Relaxed structures from a DFT study of these cases, among others:
- the reaction Zn(OCH3)* + F* + CH3OH(g) → Zn(OCH3)2* + HF(g) at a top Zn atom (originally bonded to 5 F) on ZnF2(110)
- the reaction Zn(OCH3)2* → Zn vacancy + Zn(OCH3)2(g) at a top Zn atom (originally bonded to 5 F) on ZnF2(110)
- the reaction Zn* + 2 F* → Zn vacancy + ZnF2(g) at a top Zn atom (originally bonded to 5 F) on ZnF2(110)
- the reaction Zn* + 2 F* + 2 CH3OH(g) → Zn vacancy + Zn(OCH3)2(g) + 2 HF(g) at a top Zn atom (originally bonded to 5 F) on ZnF2(110)
- the vacancy left by removing a top Zn atom (originally bonded to 5 F) and 2 F on ZnF2(110)
- the etch reaction ZnF2(s) + 2 CH3OH(g) → Zn(OCH3)2(g) + 2 HF(g) of bulk ZnF2 (P42/mnm)
- the reaction Zn(OCH3)* + F* + Si(CH3)3(OCH3)(g) → Zn(OCH3)2* + SiF(CH3)3(g) at a top Zn atom (originally bonded to 5 F) on ZnF2(110)
- the reaction Zn* + 2 F* + 2 Si(CH3)3(OCH3)(g) → Zn vacancy + Zn(OCH3)2(g) + 2 SiF(CH3)3(g) at a top Zn atom (originally bonded to 5 F) on ZnF2(110)

They can include metastable forms and reference structures, such as a clean host or a free molecule. Learned potentials proposed many of the starting structures, and made any amorphous part.

A slab (C2F94H6O2Zn48), relaxed in r2SCAN+rVV10 with the first 40 atoms held:
152
Lattice="13.2354 0 0 6.6177 12.4841 0 0 0 30" pbc="T T F"
F 0.038 0 6
F 6.654 0 6
F 6.655 3.121 6
F 13.273 3.121 6
F 6.655 6.242 6
F 13.272 6.242 6
F 6.656 9.364 6
F 13.272 9.363 6
F 4.474 1.561 6.997
F 11.092 1.561 6.997
F 4.474 4.682 6.997
F 11.091 4.682 6.997
F 4.474 7.803 6.997
F 11.091 7.803 6.997
F 11.091 10.924 6.997
F 17.709 10.924 6.997
Zn 6.56 1.561 7.133
Zn 13.178 1.561 7.133
Zn 6.56 4.682 7.133
Zn 13.178 4.682 7.133
Zn 6.56 7.803 7.133
Zn 13.178 7.803 7.133
Zn 6.56 10.924 7.133
Zn 13.178 10.924 7.133
F 2.024 1.561 7.246
F 8.642 1.561 7.245
F 8.642 4.682 7.246
F 15.259 4.682 7.246
F 8.642 7.803 7.246
F 15.259 7.803 7.245
F 8.642 10.924 7.246
F 15.259 10.924 7.246
Zn 3.267 0 7.312
Zn 9.885 0 7.311
Zn 3.267 3.121 7.311
Zn 9.884 3.121 7.311
Zn 9.884 6.242 7.312
Zn 16.502 6.242 7.311
Zn 9.884 9.363 7.312
Zn 16.502 9.363 7.311
F 6.452 0 8.559
F 13.07 0 8.559
F 6.455 3.122 8.561
F 13.073 3.122 8.558
F 6.461 6.243 8.565
F 13.078 6.243 8.557
F 6.456 9.363 8.562
F 13.073 9.364 8.558
F 3.424 0.001 9.262
F 10.041 -0.001 9.262
F 3.432 3.123 9.263
F 10.037 3.13 9.264
F 3.433 6.242 9.263
F 10.039 6.242 9.27
F 10.037 9.356 9.265
F 16.668 9.362 9.263
F 1.328 1.559 10.417
F 7.94 1.556 10.421
F 7.948 4.678 10.418
F 14.573 4.676 10.408
F 7.948 7.806 10.419
F 14.573 7.809 10.408
F 7.94 10.929 10.421
F 14.563 10.925 10.417
Zn 9.93 1.565 10.549
Zn 9.929 10.92 10.549
Zn 0.002 0.004 10.557
Zn 3.316 1.561 10.556
Zn 6.631 3.122 10.561
Zn 13.247 3.124 10.553
Zn 3.327 4.682 10.557
Zn 9.941 4.691 10.571
Zn 6.646 6.242 10.571
Zn 13.26 6.242 10.553
Zn 9.94 7.792 10.571
Zn 16.563 7.802 10.558
Zn 6.631 9.364 10.561
Zn 13.246 9.361 10.554
Zn 16.551 10.923 10.556
Zn 13.237 12.48 10.557
F 5.305 1.566 10.701
F 11.917 1.569 10.689
F 5.318 4.69 10.716
F 11.925 4.691 10.692
F 5.318 7.795 10.716
F 11.925 7.794 10.691
F 11.917 10.917 10.689
F 18.541 10.92 10.701
F 9.817 0.005 11.841
F 3.208 3.122 11.845
F 9.788 3.123 11.841
F 16.445 6.242 11.844
F 9.789 9.36 11.841
F 16.444 9.364 11.845
F 9.817 12.48 11.841
F 9.737 6.241 11.877
F 13.438 3.115 12.549
F 13.499 6.242 12.54
F 13.438 9.369 12.548
F 0.169 0.011 12.556
F 6.84 3.127 12.569
F 6.904 6.242 12.589
F 6.838 9.358 12.569
F 13.405 12.473 12.556
F 11.251 4.734 13.691
F 11.251 7.75 13.691
Zn 9.95 0.01 13.792
F 4.591 1.537 13.829
F 11.192 1.59 13.841
Zn 3.375 3.125 13.797
Zn 9.969 3.162 13.783
F 4.633 4.681 13.818
Zn 3.386 6.242 13.795
Zn 9.872 6.242 13.847
F 4.633 7.803 13.818
Zn 9.971 9.321 13.783
Zn 16.61 9.358 13.797
F 11.193 10.894 13.841
F 17.826 10.946 13.832
Zn 9.95 12.473 13.792
Zn 6.67 1.541 13.974
Zn 13.287 1.581 13.979
Zn 6.749 4.666 13.995
Zn 13.295 4.697 13.951
Zn 6.748 7.818 13.993
Zn 13.296 7.787 13.952
Zn 6.67 10.943 13.975
Zn 13.287 10.903 13.978
F 8.743 1.544 14.144
F 2.147 1.575 14.138
F 15.408 4.683 14.148
F 15.408 7.801 14.147
F 8.744 10.94 14.144
F 15.382 10.91 14.136
O 8.825 4.622 14.508
O 8.825 7.862 14.507
F 13.173 0.022 15.116
F 6.473 3.093 15.123
F 13.148 3.148 15.107
F 6.51 6.243 15.136
F 13.182 6.242 15.114
F 13.149 9.337 15.107
F 6.474 9.391 15.123
F 13.172 12.462 15.116
C 8.906 4.479 15.961
C 8.904 8.008 15.96
H 8.621 3.464 16.237
H 8.633 9.028 16.233
H 9.926 4.689 16.296
H 9.922 7.786 16.298
H 8.206 5.168 16.429
H 8.194 7.329 16.428

A slab (C2F94H6O2Zn48), relaxed in r2SCAN+rVV10 with the first 40 atoms held:
152
Lattice="13.2354 0 0 6.6177 12.4841 0 0 0 30" pbc="T T F"
F 0.038 0 6
F 6.654 0 6
F 6.655 3.121 6
F 13.273 3.121 6
F 6.655 6.242 6
F 13.272 6.242 6
F 6.656 9.364 6
F 13.272 9.363 6
F 4.474 1.561 6.997
F 11.092 1.561 6.997
F 4.474 4.682 6.997
F 11.091 4.682 6.997
F 4.474 7.803 6.997
F 11.091 7.803 6.997
F 11.091 10.924 6.997
F 17.709 10.924 6.997
Zn 6.56 1.561 7.133
Zn 13.178 1.561 7.133
Zn 6.56 4.682 7.133
Zn 13.178 4.682 7.133
Zn 6.56 7.803 7.133
Zn 13.178 7.803 7.133
Zn 6.56 10.924 7.133
Zn 13.178 10.924 7.133
F 2.024 1.561 7.246
F 8.642 1.561 7.245
F 8.642 4.682 7.246
F 15.259 4.682 7.246
F 8.642 7.803 7.246
F 15.259 7.803 7.245
F 8.642 10.924 7.246
F 15.259 10.924 7.246
Zn 3.267 0 7.312
Zn 9.885 0 7.311
Zn 3.267 3.121 7.311
Zn 9.884 3.121 7.311
Zn 9.884 6.242 7.312
Zn 16.502 6.242 7.311
Zn 9.884 9.363 7.312
Zn 16.502 9.363 7.311
F 6.491 0.002 8.561
F 13.109 0 8.561
F 6.491 3.123 8.561
F 13.112 3.121 8.564
F 6.485 6.243 8.561
F 13.106 6.243 8.567
F 6.491 9.362 8.561
F 13.112 9.365 8.564
F 3.336 0.001 9.266
F 9.953 0 9.266
F 3.319 3.123 9.268
F 9.947 3.131 9.269
F 3.318 6.243 9.268
F 9.937 6.243 9.275
F 9.947 9.354 9.269
F 16.554 9.363 9.268
F 1.29 1.567 10.539
F 7.915 1.571 10.524
F 7.915 10.915 10.525
F 14.525 10.918 10.54
Zn 6.588 0.006 10.566
Zn 3.28 1.56 10.563
F 5.264 1.557 10.6
Zn 9.903 1.565 10.555
F 11.888 1.552 10.604
Zn 6.577 3.124 10.565
Zn 13.192 3.12 10.572
Zn 3.265 4.682 10.565
F 5.252 4.67 10.58
F 7.907 4.698 10.558
Zn 9.887 4.693 10.579
F 11.878 4.672 10.583
F 14.509 4.697 10.572
Zn 6.55 6.243 10.565
Zn 13.165 6.243 10.585
F 5.252 7.816 10.579
F 7.907 7.788 10.558
Zn 9.887 7.793 10.579
F 11.878 7.814 10.582
F 14.509 7.789 10.572
Zn 16.5 7.804 10.565
Zn 6.577 9.362 10.565
Zn 13.191 9.366 10.572
Zn 9.903 10.92 10.555
F 11.888 10.933 10.603
Zn 16.515 10.926 10.564
F 18.5 10.929 10.6
Zn 19.823 12.479 10.566
F 9.882 0.007 11.854
F 3.262 3.119 11.859
F 9.93 3.122 11.858
F 10.03 6.243 11.899
F 16.518 6.243 11.857
F 9.93 9.363 11.857
F 16.497 9.367 11.859
F 9.882 12.478 11.854
F 6.624 0.011 12.572
F 6.57 3.11 12.566
F 13.155 3.133 12.589
F 6.465 6.243 12.56
F 13.035 6.243 12.619
F 6.57 9.375 12.566
F 13.155 9.352 12.59
F 6.624 12.475 12.572
Zn 9.947 0.016 13.808
Zn 3.264 3.123 13.815
Zn 9.911 3.166 13.805
F 8.632 4.741 13.792
Zn 16.502 6.243 13.814
F 8.632 7.745 13.792
Zn 9.911 9.319 13.805
Zn 16.501 9.363 13.816
Zn 9.947 12.47 13.808
F 15.261 4.685 13.931
Zn 10.021 6.243 13.872
F 15.26 7.801 13.93
F 2.079 1.528 13.986
Zn 13.238 1.539 13.997
F 4.529 1.577 14.023
Zn 6.618 1.583 14.004
F 8.711 1.591 14.003
F 11.17 1.553 14.029
Zn 6.594 4.698 13.98
Zn 13.15 4.666 14.031
Zn 6.594 7.788 13.98
Zn 13.15 7.82 14.032
Zn 6.619 10.903 14.005
F 8.711 10.895 14.002
F 11.17 10.932 14.029
Zn 13.239 10.946 13.997
F 17.765 10.908 14.023
F 15.314 10.958 13.986
F 4.491 4.678 14.069
F 4.49 7.808 14.07
O 11.073 4.62 14.509
O 11.073 7.865 14.509
F 6.619 0.024 15.146
F 6.664 3.148 15.141
F 6.626 6.243 15.149
F 6.665 9.337 15.141
F 6.619 12.462 15.147
F 13.376 3.086 15.16
F 13.349 6.243 15.179
F 13.377 9.4 15.161
C 10.972 4.477 15.962
C 10.97 8.009 15.962
H 11.247 3.46 16.242
H 11.253 9.024 16.242
H 9.947 4.693 16.282
H 9.943 7.802 16.28
H 11.67 5.162 16.439
H 11.661 7.319 16.441

A slab (C2F94H6O2Zn48), relaxed in r2SCAN+rVV10 with the first 40 atoms held:
152
Lattice="13.2354 0 0 6.6177 12.4841 0 0 0 30" pbc="T T F"
F 0.038 0 6
F 6.654 0 6
F 6.655 3.121 6
F 13.273 3.121 6
F 6.655 6.242 6
F 13.272 6.242 6
F 6.656 9.364 6
F 13.272 9.363 6
F 4.474 1.561 6.997
F 11.092 1.561 6.997
F 4.474 4.682 6.997
F 11.091 4.682 6.997
F 4.474 7.803 6.997
F 11.091 7.803 6.997
F 11.091 10.924 6.997
F 17.709 10.924 6.997
Zn 6.56 1.561 7.133
Zn 13.178 1.561 7.133
Zn 6.56 4.682 7.133
Zn 13.178 4.682 7.133
Zn 6.56 7.803 7.133
Zn 13.178 7.803 7.133
Zn 6.56 10.924 7.133
Zn 13.178 10.924 7.133
F 2.024 1.561 7.246
F 8.642 1.561 7.245
F 8.642 4.682 7.246
F 15.259 4.682 7.246
F 8.642 7.803 7.246
F 15.259 7.803 7.245
F 8.642 10.924 7.246
F 15.259 10.924 7.246
Zn 3.267 0 7.312
Zn 9.885 0 7.311
Zn 3.267 3.121 7.311
Zn 9.884 3.121 7.311
Zn 9.884 6.242 7.312
Zn 16.502 6.242 7.311
Zn 9.884 9.363 7.312
Zn 16.502 9.363 7.311
F 13.088 6.238 8.542
F 13.052 0.005 8.557
F 6.455 3.122 8.563
F 13.08 3.119 8.556
F 6.446 6.24 8.56
F 6.457 9.362 8.561
F 13.091 9.368 8.553
F 13.05 12.481 8.558
F 3.43 0.011 9.263
F 3.42 3.124 9.267
F 10.039 3.142 9.264
F 3.427 6.242 9.266
F 10.033 6.242 9.281
F 10.038 9.349 9.266
F 16.657 9.36 9.267
F 16.67 12.47 9.262
F 7.923 1.536 10.397
F 1.324 1.553 10.416
F 7.943 4.691 10.431
F 14.574 4.679 10.416
F 7.95 7.788 10.421
F 14.58 7.8 10.42
F 14.566 10.94 10.406
F 7.923 10.951 10.393
Zn 9.916 1.552 10.52
Zn 13.246 3.116 10.547
Zn 13.257 6.242 10.52
Zn 13.26 9.37 10.545
Zn 9.917 10.931 10.533
Zn 13.218 0.005 10.557
Zn 3.31 1.571 10.563
Zn 6.641 3.122 10.564
Zn 3.327 4.685 10.558
Zn 9.938 4.698 10.613
Zn 6.635 6.242 10.562
Zn 9.952 7.797 10.61
F 11.948 7.806 10.627
Zn 16.568 7.8 10.558
Zn 6.652 9.358 10.561
Zn 16.552 10.913 10.565
Zn 13.217 12.479 10.557
F 5.297 1.576 10.709
F 11.909 1.57 10.697
F 5.312 4.684 10.711
F 11.935 4.684 10.678
F 5.317 7.803 10.707
F 11.91 10.906 10.705
F 18.54 10.901 10.716
F 3.201 0.012 11.845
F 9.693 3.07 11.801
F 9.656 9.413 11.813
F 16.441 12.475 11.846
F 3.198 3.136 11.865
F 16.467 6.242 11.863
F 9.82 6.253 11.912
F 16.444 9.348 11.863
F 13.487 3.086 12.544
F 13.498 6.232 12.525
F 13.556 9.421 12.535
F 0.146 0.002 12.563
F 6.764 0.002 12.563
F 6.823 3.136 12.576
F 6.826 6.247 12.586
F 6.86 9.328 12.574
F 11.323 8.033 13.259
F 11.225 4.488 13.431
Zn 3.357 0.019 13.793
Zn 9.861 3.093 13.751
Zn 3.295 3.155 13.815
Zn 3.407 6.246 13.809
Zn 16.558 9.327 13.813
Zn 9.906 9.358 13.76
F 11.19 10.917 13.837
Zn 16.601 12.455 13.794
F 4.577 1.592 13.881
F 11.186 1.561 13.862
F 4.592 4.659 13.922
Zn 13.216 4.684 13.878
Zn 10.398 6.293 13.871
F 4.603 7.818 13.92
Zn 13.246 7.819 13.863
F 17.836 10.889 13.867
Zn 6.652 1.551 13.989
Zn 13.265 1.578 13.991
Zn 6.776 4.686 14.004
Zn 6.864 7.779 13.984
Zn 6.673 10.93 13.974
Zn 13.274 10.91 13.977
F 8.734 1.497 14.129
F 8.744 10.979 14.136
F 2.126 1.582 14.159
F 8.876 4.711 14.248
F 15.327 4.751 14.179
F 15.332 7.745 14.18
F 15.383 10.898 14.176
O 9.051 7.734 14.508
O 12.386 6.271 14.884
F 13.152 0.012 15.12
F 6.64 3.119 15.127
F 13.163 3.185 15.105
F 6.576 6.245 15.136
F 6.652 9.349 15.11
F 13.134 9.313 15.1
F 13.146 12.461 15.12
C 9.059 7.721 15.968
C 12.525 6.245 16.312
H 8.679 6.76 16.312
H 10.079 7.875 16.332
H 8.411 8.513 16.342
H 13.548 5.976 16.588
H 11.85 5.501 16.743
H 12.304 7.23 16.729

A slab (C2F94H6O2Zn48), relaxed in r2SCAN+rVV10 with the first 40 atoms held:
152
Lattice="13.2354 0 0 6.6177 12.4841 0 0 0 30" pbc="T T F"
F 0.038 0 6
F 6.654 0 6
F 6.655 3.121 6
F 13.273 3.121 6
F 6.655 6.242 6
F 13.272 6.242 6
F 6.656 9.364 6
F 13.272 9.363 6
F 4.474 1.561 6.997
F 11.092 1.561 6.997
F 4.474 4.682 6.997
F 11.091 4.682 6.997
F 4.474 7.803 6.997
F 11.091 7.803 6.997
F 11.091 10.924 6.997
F 17.709 10.924 6.997
Zn 6.56 1.561 7.133
Zn 13.178 1.561 7.133
Zn 6.56 4.682 7.133
Zn 13.178 4.682 7.133
Zn 6.56 7.803 7.133
Zn 13.178 7.803 7.133
Zn 6.56 10.924 7.133
Zn 13.178 10.924 7.133
F 2.024 1.561 7.246
F 8.642 1.561 7.245
F 8.642 4.682 7.246
F 15.259 4.682 7.246
F 8.642 7.803 7.246
F 15.259 7.803 7.245
F 8.642 10.924 7.246
F 15.259 10.924 7.246
Zn 3.267 0 7.312
Zn 9.885 0 7.311
Zn 3.267 3.121 7.311
Zn 9.884 3.121 7.311
Zn 9.884 6.242 7.312
Zn 16.502 6.242 7.311
Zn 9.884 9.363 7.312
Zn 16.502 9.363 7.311
F 13.088 6.238 8.542
F 13.053 0.005 8.557
F 6.455 3.122 8.563
F 13.08 3.12 8.556
F 6.447 6.241 8.56
F 6.457 9.362 8.561
F 13.091 9.369 8.553
F 13.05 12.481 8.558
F 3.43 0.011 9.263
F 3.42 3.124 9.267
F 10.038 3.142 9.264
F 3.427 6.242 9.266
F 10.033 6.242 9.281
F 10.037 9.35 9.266
F 16.657 9.36 9.267
F 16.67 12.47 9.261
F 7.923 1.536 10.397
F 1.324 1.554 10.417
F 7.943 4.691 10.431
F 14.574 4.679 10.416
F 7.95 7.788 10.421
F 14.58 7.8 10.42
F 14.566 10.94 10.406
F 7.922 10.951 10.393
Zn 9.916 1.552 10.52
Zn 13.246 3.117 10.547
Zn 13.257 6.241 10.52
Zn 13.26 9.371 10.545
Zn 9.917 10.932 10.533
Zn 13.218 0.005 10.557
Zn 3.31 1.571 10.563
Zn 6.641 3.122 10.565
Zn 3.327 4.685 10.558
Zn 9.937 4.699 10.613
Zn 6.635 6.242 10.562
Zn 9.951 7.797 10.61
F 11.948 7.807 10.627
Zn 16.568 7.8 10.558
Zn 6.653 9.359 10.561
Zn 16.552 10.913 10.565
Zn 13.217 12.479 10.557
F 5.297 1.576 10.709
F 11.908 1.571 10.697
F 5.312 4.684 10.711
F 11.935 4.684 10.678
F 5.317 7.803 10.707
F 11.91 10.906 10.705
F 18.54 10.901 10.716
F 3.201 0.012 11.845
F 9.693 3.07 11.801
F 9.655 9.414 11.812
F 16.441 12.475 11.846
F 3.198 3.136 11.865
F 16.467 6.242 11.863
F 9.82 6.253 11.912
F 16.444 9.349 11.863
F 13.486 3.087 12.544
F 13.498 6.232 12.524
F 13.555 9.421 12.535
F 0.145 0.002 12.563
F 6.764 0.002 12.562
F 6.824 3.137 12.575
F 6.826 6.247 12.585
F 6.86 9.328 12.573
F 11.322 8.033 13.259
F 11.224 4.489 13.431
Zn 3.356 0.02 13.793
Zn 9.861 3.094 13.75
Zn 3.294 3.155 13.816
Zn 3.407 6.247 13.809
Zn 16.557 9.328 13.813
Zn 9.905 9.358 13.76
F 11.189 10.917 13.837
Zn 16.6 12.455 13.794
F 4.576 1.592 13.881
F 11.185 1.561 13.862
F 4.591 4.66 13.922
Zn 13.215 4.685 13.878
Zn 10.397 6.293 13.872
F 4.602 7.819 13.92
Zn 13.245 7.819 13.862
F 17.835 10.89 13.868
Zn 6.651 1.551 13.988
Zn 13.264 1.579 13.991
Zn 6.775 4.686 14.004
Zn 6.864 7.78 13.984
Zn 6.673 10.931 13.974
Zn 13.273 10.91 13.977
F 8.734 1.497 14.128
F 8.744 10.979 14.135
F 2.126 1.582 14.158
F 8.876 4.712 14.248
F 15.326 4.752 14.179
F 15.331 7.745 14.18
F 15.382 10.899 14.175
O 9.051 7.735 14.508
O 12.386 6.271 14.884
F 13.152 0.013 15.12
F 6.64 3.119 15.127
F 13.162 3.185 15.105
F 6.576 6.246 15.136
F 6.651 9.35 15.109
F 13.133 9.313 15.099
F 13.145 12.462 15.12
C 9.057 7.724 15.967
C 12.525 6.245 16.312
H 8.68 6.761 16.313
H 10.076 7.882 16.333
H 8.406 8.514 16.34
H 13.548 5.976 16.587
H 11.85 5.501 16.743
H 12.304 7.23 16.73
